Relaxed structures: amorphous SiO2/HfO2 with an oxide layer of 50% Ga and 50% Te

Each slab has the added oxide between SiO2 below and HfO2 above. Learned potentials melted, quenched and relaxed it. DFT then relaxed only its middle, for up to 12 steps.

A slab (Ga4Hf24O110Si24Te4), relaxed in r2SCAN:
166
Lattice="10.5 0 0 0 10.5 0 0 0 29" pbc="T T F"
O 4.412 6.795 5.081
O 7.144 5.593 5.182
O 6.762 8.245 5.221
O 9.366 8.758 5.229
O 7.743 0.365 5.415
O 1.712 7.989 5.411
O 1.966 5.513 5.617
Si 6.051 6.814 5.596
O 9.973 4.476 5.664
Si 2.872 6.86 5.802
Si 7.913 9.271 5.81
O 7.751 3.126 5.96
Si 8.308 4.665 5.986
Si 0.274 8.526 6.049
O 5.55 1.588 6.091
Si 7.18 1.645 6.29
Si 0.908 4.649 6.523
O 0.64 10.018 6.54
O 3.124 0.401 6.641
O 1.903 3.441 7.046
Si 4.538 0.977 7.209
O 5.881 6.712 7.208
O 10.245 7.582 7.249
O 8.402 5.485 7.383
O 3.268 7.054 7.379
Si 1.796 0.036 7.511
O 7.734 9.245 7.458
O 4.245 4.676 7.584
O 7.498 1.3 7.868
O 0.429 5.288 7.955
Si 4.544 6.226 7.966
Si 9.655 6.299 8.034
Si 3.195 3.532 8.058
O 5.365 10.351 8.059
O 4.045 2.17 8.167
O 1.057 1.199 8.406
Si 6.973 10.341 8.417
O 2.264 9.379 8.557
O 2.731 3.978 9.548
O 5.008 6.296 9.502
O 9.149 6.735 9.468
Si 0.596 1.202 9.947
O 7.148 10.174 10.011
O 0.265 2.769 10.23
Si 2.15 9.42 10.221
O 9.857 0.245 10.332
O 1.91 0.497 10.677
O 3.532 8.817 10.812
Si 2.958 4.687 10.968
Si 5.576 5.847 10.959
O 2.699 6.285 11.01
Si 8.744 6.376 10.99
O 0.992 8.536 10.998
O 7.194 5.743 11.052
O 7.451 2.146 11.262
Si 7.073 0.542 11.36
O 4.575 4.549 11.384
O 9.768 5.112 11.365
Si 0.164 3.769 11.498
Ga 9.856 9.392 11.605
Si 3.534 7.496 11.755
O 8.9 7.776 11.779
O 1.743 4.061 11.925
O 5.076 7.034 11.937
O 5.683 0.259 12.115
O 8.335 0.321 12.473
Si 8.451 2.045 12.578
O 9.888 2.786 12.58
O 2.853 7.726 13.202
Ga 1.072 8.033 13.187
O 0.234 9.648 13.296
O 3.404 0.129 13.42
Si 5.011 10.421 13.546
O 7.688 2.47 13.9
O 5.403 8.871 13.892
O 0.135 6.713 13.977
Te 1.984 1.157 14.178
O 5.019 6.136 14.669
O 5.502 0.827 14.758
Te 3.782 4.536 14.771
O 2.86 2.618 14.985
O 10.155 1.672 15.238
O 5.339 3.683 15.287
Te 4.961 7.841 15.425
Hf 6.628 2.225 15.507
Si 0.221 6.45 15.564
Te 9.587 10.446 15.747
O 1.927 0.218 15.831
O 0.367 4.819 15.818
O 1.59 7.242 16.035
O 6.717 7.787 16.019
Ga 9.96 3.309 16.174
O 7.868 0.644 16.285
O 8.146 3.517 16.376
O 9.395 7.032 16.378
O 3.293 4.876 16.552
O 4.381 9.665 17.465
O 0.543 2.761 17.644
Hf 7.848 7.225 17.638
O 9.839 10.482 17.641
Ga 2.261 7.398 17.733
Hf 2.77 0.188 17.803
O 6.155 2.196 17.798
O 6.3 5.756 17.896
O 3.25 2.175 17.979
Hf 2.214 3.96 17.981
O 1.599 9.086 18.131
Hf 7.365 3.99 18.189
O 1.407 5.825 18.268
O 7.048 9.176 18.279
Hf 7.742 0.589 18.465
O 8.779 5.351 18.535
O 3.865 7.324 18.714
O 8.542 2.532 18.92
O 9.262 7.764 19.055
Hf 5.223 9.232 19.289
Hf 4.768 2.211 19.418
O 3.722 4.186 19.372
Hf 10.371 2.101 19.514
Hf 5.01 5.829 19.477
Hf 10.4 5.982 19.534
Hf 0.01 9.309 19.453
O 3.871 0.352 19.605
O 1.189 0.59 19.821
O 9.116 0.317 19.89
O 6.289 0.587 19.906
O 0.827 3.958 19.917
O 6.222 3.97 19.927
O 6.152 7.466 20.008
O 1.044 7.578 20.074
O 5.107 2.267 21.616
O 10.361 2.265 21.592
O 5.106 5.766 21.615
O 10.36 5.764 21.592
O 5.106 9.265 21.616
O 10.359 9.265 21.592
O 2.389 2.259 21.801
O 7.634 2.268 21.799
O 2.388 5.761 21.798
O 7.633 5.765 21.8
O 2.389 9.261 21.801
O 7.631 9.266 21.802
Hf 1.274 0.51 22.08
Hf 6.519 0.517 22.097
Hf 1.274 4.01 22.077
Hf 6.519 4.016 22.098
Hf 1.274 7.511 22.077
Hf 6.519 7.515 22.097
Hf 3.854 2.259 23.199
Hf 9.111 2.265 23.18
Hf 3.853 5.76 23.197
Hf 9.111 5.764 23.179
Hf 3.854 9.26 23.199
Hf 9.11 9.264 23.179
O 10.402 0.515 23.547
O 10.405 4.012 23.548
O 10.403 7.515 23.546
O 2.706 0.509 23.62
O 5.149 0.514 23.571
O 7.963 0.518 23.614
O 2.706 4.01 23.615
O 5.149 4.013 23.573
O 7.964 4.017 23.616
O 2.706 7.509 23.615
O 5.149 7.511 23.572
O 7.964 7.514 23.614

A slab (Ga4Hf24O110Si24Te4), relaxed in r2SCAN:
166
Lattice="10.5 0 0 0 10.5 0 0 0 29" pbc="T T F"
O 4.008 6.889 5.107
O 0.987 2.714 5.245
O 1.86 5.415 5.233
O 1.375 8.033 5.29
O 0.278 0.039 5.437
O 5.607 4.732 5.477
O 6.736 7.254 5.491
O 9.162 8.438 5.644
Si 2.464 6.873 5.703
O 5.872 1.86 5.828
Si 5.41 6.345 5.801
Si 0.933 4.253 5.866
Si 0.179 8.973 5.943
O 9.908 4.815 5.972
Si 1.073 1.298 6.096
O 6.916 9.828 6.09
O 2.594 0.757 6.317
Si 6.163 3.413 6.294
O 7.766 3.491 6.313
Si 7.649 8.38 6.282
Si 6.219 0.589 6.825
Si 8.824 4.387 7.112
O 2.664 7.051 7.323
O 1.383 4.031 7.396
O 5.21 6.527 7.399
O 4.829 0.07 7.521
O 0.377 8.959 7.542
O 0.527 1.597 7.626
Si 3.307 0.58 7.772
O 5.564 3.476 7.795
O 8.032 5.595 7.792
O 7.292 1.156 7.937
O 7.77 8.082 7.893
Si 3.836 6.4 8.25
O 3.392 2.081 8.395
Si 0.557 3.048 8.374
O 9.531 3.603 8.352
O 3.46 4.846 8.373
Si 4.21 3.451 8.658
O 2.446 10.055 8.735
Si 7.952 6.809 8.861
Si 0.987 9.389 8.998
Si 7.322 0.736 9.501
O 9.307 6.923 9.706
O 4.099 7.066 9.683
O 1.243 3.029 9.824
O 6.724 6.62 9.897
O 1.179 8.06 9.878
O 8.033 9.802 10.011
O 0.117 10.363 10.018
O 5.831 0.663 10.088
O 4.752 3.45 10.182
O 8.503 1.603 10.276
O 0.965 5.567 10.301
Si 0.188 6.958 10.54
Si 5.361 6.914 10.709
Si 9.216 0.183 10.755
Si 1.35 4.17 10.98
Ga 5.308 10.013 11.34
Si 4.415 4.144 11.586
O 5.418 8.278 11.562
O 2.81 4.28 11.67
O 5.083 5.633 11.693
O 0.309 3.782 12.105
O 10.385 7.251 12.093
O 9.116 0.104 12.39
O 4.465 0.537 12.51
O 4.961 3.215 12.797
O 6.847 1.371 13.227
Si 5.239 1.697 13.317
Si 8.437 1.114 13.526
O 9.308 2.445 13.525
Si 0.264 3.165 13.593
Te 0.582 8.214 13.706
O 1.519 2.22 13.894
O 2.115 7.021 13.872
O 7.474 8.188 14.064
O 0.343 4.561 14.516
O 8.099 5.137 14.578
Te 6.786 6.529 14.576
O 9.825 7.309 14.748
O 4.615 1.582 14.846
O 8.482 0.467 15.034
Te 2.676 5.521 14.997
Ga 2.611 1.72 15.292
O 0.032 9.549 15.379
O 4.099 6.471 15.811
Hf 8.607 8.908 15.758
O 2.397 0.068 15.922
O 9.423 3.161 16.011
Te 9.62 4.997 15.968
Ga 5.743 0.949 16.241
O 6.841 2.458 16.352
O 1.636 6.095 16.409
O 7.265 6.995 16.355
O 2.32 3.027 16.524
O 6.609 9.817 16.494
Ga 8.578 1.653 16.573
Hf 0.988 10.07 17.204
Hf 3.108 7.189 17.614
O 9.4 8.946 17.594
O 10.218 1.256 17.686
O 5.025 1.264 17.919
O 0.098 4.331 18.012
O 5.211 4.509 17.98
O 4.992 7.92 17.999
O 1.766 8.485 17.973
O 7.686 0.988 18.16
Hf 1.306 2.711 18.22
Hf 6.29 6.318 18.25
O 7.795 4.824 18.268
Hf 6.569 2.961 18.406
O 2.155 0.765 18.573
Hf 6.463 9.559 18.619
O 2.803 5.937 19.019
O 7.471 7.738 18.957
O 2.799 3.025 19.51
Hf 3.86 1.167 19.577
Hf 9.369 4.491 19.569
Hf 9.33 8.29 19.609
Hf 9.143 1.031 19.658
Hf 4.049 4.618 19.683
O 8.053 2.842 19.776
O 0.059 2.741 20.044
O 5.288 2.777 20.038
O 10.034 6.397 19.974
O 7.947 9.882 19.992
O 10.496 9.922 20.011
O 5.125 10.071 19.981
O 5.512 6.05 20.077
O 4.059 1.095 21.74
O 9.31 1.098 21.729
O 4.059 4.594 21.74
O 9.313 4.6 21.726
O 4.055 8.102 21.741
O 9.309 8.108 21.726
O 1.341 1.099 21.931
O 6.587 1.096 21.934
O 1.341 4.596 21.928
O 6.587 4.599 21.926
O 1.338 8.1 21.933
O 6.585 8.099 21.927
Hf 0.226 2.847 22.211
Hf 5.474 2.847 22.22
Hf 0.228 6.348 22.209
Hf 5.473 6.348 22.221
Hf 5.471 9.848 22.223
Hf 0.225 9.851 22.214
Hf 2.811 1.095 23.326
Hf 8.065 1.097 23.317
Hf 2.81 4.593 23.324
Hf 8.063 4.599 23.311
Hf 2.809 8.097 23.327
Hf 8.062 8.099 23.312
O 1.663 2.848 23.747
O 4.107 2.843 23.696
O 9.358 2.849 23.682
O 6.918 2.851 23.742
O 1.665 6.345 23.742
O 4.108 6.346 23.696
O 6.919 6.35 23.74
O 9.36 6.351 23.679
O 1.663 9.849 23.747
O 4.107 9.847 23.702
O 6.917 9.846 23.745
O 9.358 9.851 23.689

A slab (Ga4Hf24O110Si24Te4), relaxed in r2SCAN:
166
Lattice="10.5 0 0 0 10.5 0 0 0 29" pbc="T T F"
O 7.545 0.778 5.023
O 10.329 0.141 5.139
O 1.851 8.677 5.251
O 4.796 1.503 5.367
O 2.276 0.732 5.517
O 6.737 3.185 5.535
O 2.401 5.958 5.469
O 8.548 8.969 5.746
Si 8.825 0.057 5.751
Si 6.364 1.635 5.78
O 4.416 7.71 5.752
Si 1.202 10.078 5.844
O 6.147 5.694 5.947
Si 2.773 7.508 5.904
O 2.776 3.269 6.027
Si 3.366 1.736 6.134
Si 2.027 4.667 6.437
O 0.393 4.509 6.483
Si 6.69 4.343 6.647
O 9.346 6.672 6.687
Si 5.548 6.995 6.708
Si 8.456 7.984 7.012
O 8.212 4.478 7.19
O 6.854 7.806 7.22
O 8.913 0.657 7.283
Si 9.656 5.201 7.298
O 6.475 1.238 7.362
O 0.888 9.844 7.435
O 2.497 7.604 7.504
O 3.584 1.217 7.649
O 5.593 3.934 7.79
O 2.55 5.073 7.925
O 4.798 6.534 8.069
Si 7.773 1.135 8.346
O 9.142 8.653 8.317
O 1.52 2.937 8.427
Si 3.217 6.475 8.415
Si 0.05 9.358 8.737
O 10.115 5.268 8.846
Si 2.808 1.98 8.872
O 8.289 2.523 8.997
O 7.278 6.104 9.29
Si 5.192 3.815 9.383
Si 0.686 3.981 9.45
O 7.343 0.154 9.579
O 4.032 2.723 9.57
O 10.221 0.185 9.662
O 0.677 8.301 9.811
O 2.12 1.062 10.008
O 2.879 6.799 9.955
O 10.457 2.782 10.335
O 4.514 5.015 10.26
O 6.401 3.457 10.365
Si 0.572 1.262 10.519
Si 7.97 3.072 10.504
O 1.808 4.503 10.489
Si 3.072 5.454 10.841
Te 7.592 6.122 11.034
O 9.008 7.394 11.09
Si 7.088 0.472 11.156
O 8.623 4.432 11.152
Si 0.063 7.818 11.239
O 5.507 0.765 11.4
O 7.994 1.8 11.514
O 0.762 6.53 11.92
O 0.63 0.992 12.106
O 7.552 9.793 12.193
O 0.241 8.987 12.323
O 3.107 5.66 12.443
O 2.782 9.972 12.614
Si 1.2 10.158 12.888
Hf 4.356 0.589 12.966
Si 1.718 6.153 13.165
Si 7.374 9.945 13.823
O 5.845 0.014 14.043
O 3.803 2.158 14.034
O 1.098 4.889 13.994
O 1.959 7.376 14.155
O 8.417 0.617 14.324
O 0.96 10.398 14.455
O 7.392 8.638 14.755
Ga 10.161 0.95 15.003
Te 9.983 4.536 14.953
O 0.026 2.765 15.149
O 4.383 8.489 15.377
Ga 3.079 7.335 15.536
O 5.843 2.611 15.842
Te 3.945 2.477 15.908
Te 7.656 1.772 16.253
Hf 6.045 8.683 16.308
O 3.442 0.771 16.44
O 10.329 5.383 16.534
O 6.703 0.193 16.669
O 9.539 0.719 16.713
O 3.043 6.086 16.735
O 6.431 6.939 17.056
O 7.702 1.951 18.149
O 1.39 1.444 18.346
O 8.377 4.381 18.277
O 5.037 9.407 18.283
O 1.462 9.468 18.296
O 4.865 1.657 18.409
O 1.379 4.163 18.367
O 4.895 4.647 18.492
Hf 10.256 0.182 18.552
Hf 3.137 0.439 18.579
Ga 10.111 5.372 18.553
Hf 2.906 5.527 18.612
Hf 6.788 5.7 18.587
O 8.29 9.785 18.596
Hf 6.473 0.41 18.863
O 1.027 6.573 19.049
O 8.771 6.731 18.954
O 3.424 7.217 19.63
O 9.919 1.711 19.85
Hf 1.299 2.883 19.861
Hf 4.854 3.092 19.908
Hf 8.301 3.064 19.875
O 6.398 7.203 19.854
Hf 1.597 8.26 19.884
Hf 8.214 8.322 19.937
Ga 4.886 8.358 19.993
O 3.108 1.855 20.082
O 6.584 1.854 20.303
O 10.076 4.3 20.311
O 6.677 4.399 20.344
O 10.192 9.276 20.259
O 3.202 9.647 20.305
O 3.085 4.341 20.375
O 6.524 9.604 20.438
O 1.365 3.174 22.019
O 4.867 3.173 22.016
O 8.369 3.175 22.014
O 1.358 8.425 22.011
O 4.868 8.423 22.011
O 8.378 8.425 22.011
O 4.867 0.449 22.207
O 1.366 0.452 22.206
O 8.369 0.452 22.203
O 1.364 5.699 22.207
O 4.865 5.698 22.208
O 8.366 5.701 22.203
Hf 3.113 4.584 22.501
Hf 6.616 4.585 22.498
Hf 10.114 4.583 22.499
Hf 3.114 9.838 22.494
Hf 6.619 9.836 22.493
Hf 10.117 9.833 22.496
Hf 1.366 1.918 23.601
Hf 4.867 1.92 23.598
Hf 8.369 1.919 23.596
Hf 1.363 7.172 23.595
Hf 4.866 7.171 23.595
Hf 8.368 7.171 23.594
O 3.116 0.772 24.022
O 6.618 0.771 24.021
O 10.116 0.768 24.024
O 3.116 3.214 23.974
O 6.618 3.213 23.969
O 10.112 3.211 23.973
O 3.115 6.024 24.023
O 6.616 6.023 24.021
O 10.113 6.019 24.023
O 3.112 8.464 23.963
O 6.619 8.463 23.963
O 10.117 8.463 23.974

A slab (Ga4Hf24O110Si24Te4), relaxed in r2SCAN:
166
Lattice="10.5 0 0 0 10.5 0 0 0 29" pbc="T T F"
O 3.939 5.173 5.1
O 6.318 6.711 5.077
O 1.421 1.264 5.331
O 8.316 8.392 5.255
O 9.181 1.003 5.397
O 1.202 4.577 5.395
O 3.978 0.631 5.531
O 0.269 9.429 5.531
O 8.992 4.563 5.593
O 10.44 6.802 5.603
O 5.67 9.144 5.563
O 6.534 1.057 5.756
Si 5.37 5.598 5.768
Si 6.825 8.054 5.838
Si 0.126 0.5 5.914
O 6.305 4.277 5.925
Si 2.709 4.539 5.987
Si 9.786 8.22 5.962
Si 10.389 5.257 6.076
Si 5.329 0.082 6.206
Si 2.78 1.459 6.2
O 3.137 3.019 6.285
Si 7.97 1.132 6.478
Si 7.769 4.099 6.583
O 8.038 2.604 7.113
O 4.993 6.322 7.169
O 2.613 5.385 7.372
O 0.086 0.824 7.526
O 7.034 8.044 7.467
O 9.595 8.329 7.577
O 8.042 10.459 7.59
O 2.591 0.856 7.701
O 10.423 5.112 7.71
O 5.168 0.045 7.829
O 7.86 4.992 7.933
Si 3.793 6.082 8.212
Si 8.206 8.943 8.156
Si 1.27 0.757 8.628
Si 9.235 4.966 8.802
O 3.343 7.419 8.986
O 4.485 5.049 9.264
Si 5.06 0.258 9.417
O 1.335 9.912 9.498
O 0.992 2.03 9.586
O 6.528 0.826 9.795
O 9.439 3.682 9.786
O 9.194 6.263 9.786
O 8.098 9.163 9.759
O 4.035 1.441 9.913
O 4.783 9.307 10.134
O 9.125 1.07 10.177
Si 7.834 0.138 10.433
Si 10.1 2.335 10.364
Si 3.88 7.975 10.434
Si 5.021 5.144 10.795
O 0.032 8.205 11.003
Si 1.236 9.257 10.976
O 6.577 4.962 11.172
O 4.556 6.697 11.206
Si 9.728 6.823 11.201
O 2.611 8.478 11.307
Si 3.997 2.213 11.366
O 4.277 3.814 11.444
O 0.299 5.697 11.774
O 7.483 0.08 12.008
O 2.558 2.039 12.044
O 0.014 2.405 11.961
O 0.961 10.411 12.079
O 5.023 1.329 12.236
O 8.6 7.04 12.339
Si 1.208 1.419 12.633
Si 6.51 1.159 12.812
Ga 7.224 4.368 12.769
O 7.243 2.57 12.867
Te 0.308 4.666 13.408
O 8.944 4.496 13.589
O 6.164 5.329 13.995
Ga 9.101 7.391 14.031
O 6.382 0.433 14.24
O 1.17 1.466 14.214
O 3.687 9.348 14.309
O 9.606 9.054 14.454
O 0.069 6.237 14.554
O 6.119 8.101 14.718
Te 8.752 0.193 14.877
Ga 5.315 9.77 15.148
Te 2.198 8.741 15.239
Te 6.23 6.426 15.483
O 8.157 6.602 15.487
O 0.245 3.71 15.558
Ga 0.85 1.973 15.983
O 9.971 0.748 16.219
Hf 9.422 5.033 16.197
O 2.97 7.35 16.281
O 7.734 10.072 16.31
O 2.056 9.982 16.62
O 4.819 0.021 16.663
O 7.947 3.924 16.675
O 2.043 2.139 17.379
Hf 3.438 0.221 17.983
Hf 8.602 0.056 18.147
O 4.416 5.249 18.145
O 9.682 5.168 18.125
O 9.871 9.033 18.085
O 1.858 5.266 18.163
O 9.801 1.923 18.326
O 4.381 2.068 18.268
Hf 3.17 6.914 18.283
O 4.059 8.757 18.424
Hf 3.038 3.63 18.513
O 7.283 1.698 18.608
Hf 8.414 3.4 18.607
O 6.584 7.008 19.163
O 7.154 9.701 19.161
O 1.707 0.069 19.431
O 1.631 7.343 19.456
Hf 0.416 5.447 19.714
Hf 5.625 8.72 19.735
Hf 0.317 8.843 19.738
Hf 0.59 1.696 19.809
Hf 5.671 1.979 19.755
O 6.847 3.858 19.754
Hf 5.635 5.453 19.787
O 1.657 3.431 19.91
O 4.628 0.191 20.112
O 9.658 0.134 20.239
O 4.33 3.623 20.243
O 9.631 3.715 20.259
O 4.24 6.969 20.258
O 9.766 7.073 20.277
O 0.315 1.854 21.882
O 5.565 1.855 21.884
O 0.315 5.363 21.88
O 5.565 5.359 21.884
O 0.317 8.861 21.881
O 5.566 8.86 21.883
O 3.038 1.864 22.077
O 8.287 1.865 22.077
O 3.038 5.363 22.078
O 8.287 5.364 22.076
O 3.038 8.863 22.076
O 8.289 8.862 22.077
Hf 4.154 0.113 22.366
Hf 9.404 0.113 22.365
Hf 4.152 3.614 22.37
Hf 9.401 3.615 22.366
Hf 4.153 7.114 22.367
Hf 9.403 7.113 22.364
Hf 1.567 1.86 23.466
Hf 6.818 1.861 23.468
Hf 1.567 5.362 23.466
Hf 6.818 5.362 23.468
Hf 1.567 8.862 23.466
Hf 6.819 8.861 23.467
O 0.274 0.113 23.838
O 5.525 0.114 23.839
O 0.275 3.615 23.836
O 5.525 3.612 23.841
O 0.274 7.115 23.838
O 5.525 7.116 23.84
O 2.715 0.113 23.89
O 7.966 0.112 23.89
O 2.715 3.612 23.894
O 7.966 3.614 23.893
O 2.715 7.112 23.891
O 7.967 7.111 23.892

A slab (Ga4Hf24O110Si24Te4), relaxed in r2SCAN:
166
Lattice="10.5 0 0 0 10.5 0 0 0 30" pbc="T T F"
O 1.486 5.811 5.481
O 2.027 2.975 5.737
O 1.448 0.438 5.774
O 0.643 8.482 5.837
O 9.312 0.175 6.155
O 3.98 1.221 6.152
O 10.128 4.132 6.234
Si 1.259 4.335 6.194
O 6.756 0.891 6.318
Si 1.515 7.2 6.39
O 5.111 9.277 6.398
Si 0.287 9.986 6.397
Si 2.407 1.551 6.471
O 3.102 7.544 6.604
Si 5.26 0.381 6.723
Si 8.188 0.898 7.13
Si 4.492 8.036 7.282
O 7.865 5.227 7.41
O 8.543 2.497 7.456
Si 9.067 4.085 7.489
O 5.612 6.841 7.477
O 1.867 4.511 7.697
O 0.76 6.857 7.796
O 0.387 9.993 8.02
O 2.063 1.444 8.101
O 5.217 0.581 8.323
Si 6.961 6.324 8.276
O 8.077 10.421 8.475
Si 0.943 5.465 8.617
O 10.018 4.666 8.74
O 7.754 7.709 8.709
O 4.125 8.691 8.738
Si 0.948 0.635 9.021
Si 4.861 9.972 9.432
Si 7.783 9.158 9.476
O 10.338 1.679 9.636
O 6.671 5.431 9.608
O 6.263 9.41 10.022
O 1.639 5.699 10.068
O 1.585 10.388 10.275
O 8.444 3.447 10.509
O 8.883 9.046 10.612
O 4.088 0.089 10.695
Si 7.728 4.922 10.792
Si 9.618 2.397 10.934
Te 3.268 5.53 10.998
O 8.887 5.976 11.007
Si 2.662 0.187 11.427
Ga 9.178 7.621 11.719
O 0.328 3.131 11.777
O 8.963 1.301 11.933
O 6.638 4.703 11.99
O 3.052 7.04 12.039
O 2.498 1.654 12.071
O 2.658 4.292 12.232
O 0.459 7.699 12.184
O 2.443 9.55 12.546
Si 1.708 2.962 12.59
Si 1.87 8.035 12.748
O 6.726 2.258 13.019
O 7.981 7.653 13.074
Si 7.957 1.2 13.212
Si 6.787 3.87 13.368
O 7.344 10.229 13.407
O 8.306 4.109 13.957
Si 7.72 8.801 14.137
O 1.626 2.972 14.181
O 2.12 7.852 14.345
O 5.683 4.261 14.445
O 8.739 1.631 14.592
O 9.11 9.098 14.93
O 6.491 8.386 15.127
Si 8.712 3.14 15.22
O 3.571 0.372 15.324
Ga 2.433 9.451 15.527
Si 1.289 3.655 15.637
O 1.616 5.254 15.579
Ga 2.842 6.576 15.639
O 10.166 3.548 15.779
Te 5.303 0.872 15.862
O 4.483 5.98 16.212
O 0.826 9.961 16.153
O 7.587 3.363 16.348
Si 9.943 9.12 16.314
O 3.483 8.206 16.356
Hf 5.81 4.371 16.481
O 0.102 7.562 16.46
O 4.856 2.49 16.692
Hf 5.548 7.805 16.744
O 1.957 2.903 16.871
O 6.894 6.165 16.97
Te 9.654 6.031 17.051
O 5.698 9.988 17.164
O 8.896 9.49 17.479
O 0.355 5.148 18.231
O 9.008 7.022 18.543
O 5.7 4.601 18.594
O 6.397 8.018 18.696
O 1.014 0.828 18.82
O 3.528 0.913 18.843
O 6.315 1.348 18.817
Hf 2.235 2.5 18.8
Hf 7.406 10.105 18.79
O 8.72 1.227 18.95
O 3.675 8.267 18.907
O 8.327 4.326 18.996
O 1.017 8.133 18.967
O 2.966 4.447 19.082
Hf 7.174 6.068 19.098
Te 2.154 6.317 19.119
Hf 2.207 9.755 19.375
Ga 7.485 2.676 19.464
O 0.663 2.947 20.088
Hf 10.132 1.06 20.312
Hf 9.897 4.523 20.328
Hf 10.011 8.029 20.349
Hf 4.895 1.132 20.352
Hf 4.644 4.47 20.352
Hf 4.952 8.145 20.388
O 6.012 9.884 20.403
O 0.781 6.134 20.514
O 8.661 9.58 20.482
O 5.854 6.25 20.591
O 5.982 2.94 20.657
O 3.362 6.373 20.733
O 3.436 2.684 20.772
O 8.652 6.304 20.829
O 0.702 9.776 20.792
O 8.77 2.78 20.923
O 3.497 9.809 20.917
O 4.576 1.029 22.484
O 9.823 1.039 22.472
O 4.58 4.532 22.481
O 9.825 4.536 22.475
O 4.58 8.024 22.487
O 9.827 8.033 22.476
O 2.049 1.024 22.668
O 7.295 1.039 22.675
O 2.05 4.524 22.669
O 7.298 4.541 22.68
O 2.054 8.023 22.674
O 7.298 8.036 22.679
Hf 3.166 2.776 22.961
Hf 8.411 2.789 22.96
Hf 3.168 6.272 22.965
Hf 8.413 6.288 22.964
Hf 3.166 9.775 22.966
Hf 8.411 9.788 22.959
Hf 0.576 1.027 24.056
Hf 5.827 1.034 24.069
Hf 0.577 4.524 24.059
Hf 5.827 4.534 24.071
Hf 0.578 8.025 24.06
Hf 5.829 8.032 24.073
O 4.533 2.784 24.438
O 9.783 2.784 24.432
O 4.53 6.276 24.446
O 9.781 6.282 24.438
O 4.53 9.781 24.445
O 9.78 9.788 24.43
O 1.725 2.773 24.482
O 6.976 2.785 24.491
O 1.722 6.272 24.483
O 6.975 6.288 24.497
O 1.721 9.774 24.483
O 6.973 9.786 24.488
